Relaxed point defects in Mn2N (Pbcn)

Each is one defect in a periodic cell, named by the atoms that it adds and removes. Nearby atoms may have rearranged, and its site needn't be the most stable one. Unless it was free, the lattice is the bulk crystal's, which may come from another functional.

P in place of one N atom (Mn64N31P, net moment 0.5 μB), relaxed in r2SCAN:
96
Lattice="-9.2814 5.7556 0.014 -18.5628 0 0 18.5628 -17.2425 9.9266" pbc="T T T"
Mn -17.307 0.546 0.312
Mn -17.3 3.689 0.273
Mn -12.777 0.696 0.425
Mn -8.116 0.708 0.425
Mn -3.485 0.68 0.427
Mn -12.763 3.548 0.438
Mn -22.023 3.572 0.44
Mn -8.109 3.551 0.429
N -2.35 -0.785 1.243
N -6.95 -0.717 1.248
N -16.221 -0.778 1.259
N -11.63 -0.723 1.258
N -23.168 2.138 1.268
P -18.563 2.1 1.266
N -13.932 2.132 1.261
N -9.27 2.134 1.262
Mn -5.82 -2.101 2.047
Mn -15.083 -2.128 2.058
Mn -1.185 -2.137 2.062
Mn -15.076 0.766 2.06
Mn -10.43 0.782 2.062
Mn -5.769 0.774 2.054
Mn -10.522 -2.005 2.189
Mn -19.829 0.58 2.182
Mn -12.744 -3.634 2.946
Mn -3.473 -3.632 2.923
Mn 1.183 -3.634 2.92
Mn -3.513 -0.768 2.939
Mn -17.433 -0.738 2.927
Mn -12.801 -0.731 2.945
Mn -8.145 -0.745 2.905
Mn -8.031 -3.547 3.121
N -6.936 -5.022 3.725
N -2.32 -4.988 3.724
N 2.337 -4.997 3.713
N -18.565 -2.129 3.719
N -13.931 -2.126 3.729
N -4.659 -2.13 3.726
N -11.628 -5.015 3.777
N -9.285 -2.08 3.795
Mn -5.79 -6.44 4.545
Mn 3.483 -6.433 4.533
Mn -1.162 -3.554 4.543
Mn -10.437 -6.455 4.566
Mn -1.149 -6.395 4.556
Mn -15.088 -3.554 4.553
Mn -10.448 -3.556 4.556
Mn -5.785 -3.565 4.559
Mn -8.106 -7.936 5.386
Mn -3.467 -7.934 5.399
Mn 1.164 -7.933 5.445
Mn 5.808 -7.937 5.396
Mn -12.789 -5.068 5.424
Mn -8.127 -5.052 5.415
Mn -3.484 -5.061 5.411
Mn 1.162 -5.057 5.396
N -4.627 -9.361 6.224
N 0.007 -9.369 6.235
N 4.651 -9.364 6.22
N 9.307 -9.371 6.204
N -11.615 -6.485 6.237
N -6.972 -6.485 6.225
N -2.33 -6.488 6.231
N 2.321 -6.482 6.217
Mn -5.766 -10.747 6.992
Mn -1.147 -10.732 7.012
Mn 3.507 -10.74 7.004
Mn 8.142 -10.726 7.004
Mn -10.458 -7.867 6.966
Mn -5.817 -7.854 7.017
Mn -1.182 -7.854 7.028
Mn 3.468 -7.857 7.016
Mn -3.487 -12.257 7.894
Mn 5.793 -12.251 7.889
Mn 10.433 -12.281 7.87
Mn 1.147 -12.201 7.869
Mn -8.099 -9.383 7.885
Mn -3.457 -9.372 7.898
Mn 1.184 -9.365 7.899
Mn 5.798 -9.381 7.878
N 0 -13.581 8.607
N -6.913 -10.758 8.643
N -4.639 -13.629 8.675
N 4.639 -13.618 8.67
N 9.268 -13.625 8.682
N -2.306 -10.744 8.686
N 2.347 -10.727 8.674
N 6.962 -10.749 8.673
Mn -1.273 -14.939 9.309
Mn 12.768 -15.05 9.508
Mn 3.474 -15.039 9.491
Mn 8.112 -15.049 9.504
Mn -5.763 -12.184 9.501
Mn -1.139 -12.158 9.523
Mn 3.516 -12.146 9.495
Mn 8.163 -12.142 9.524
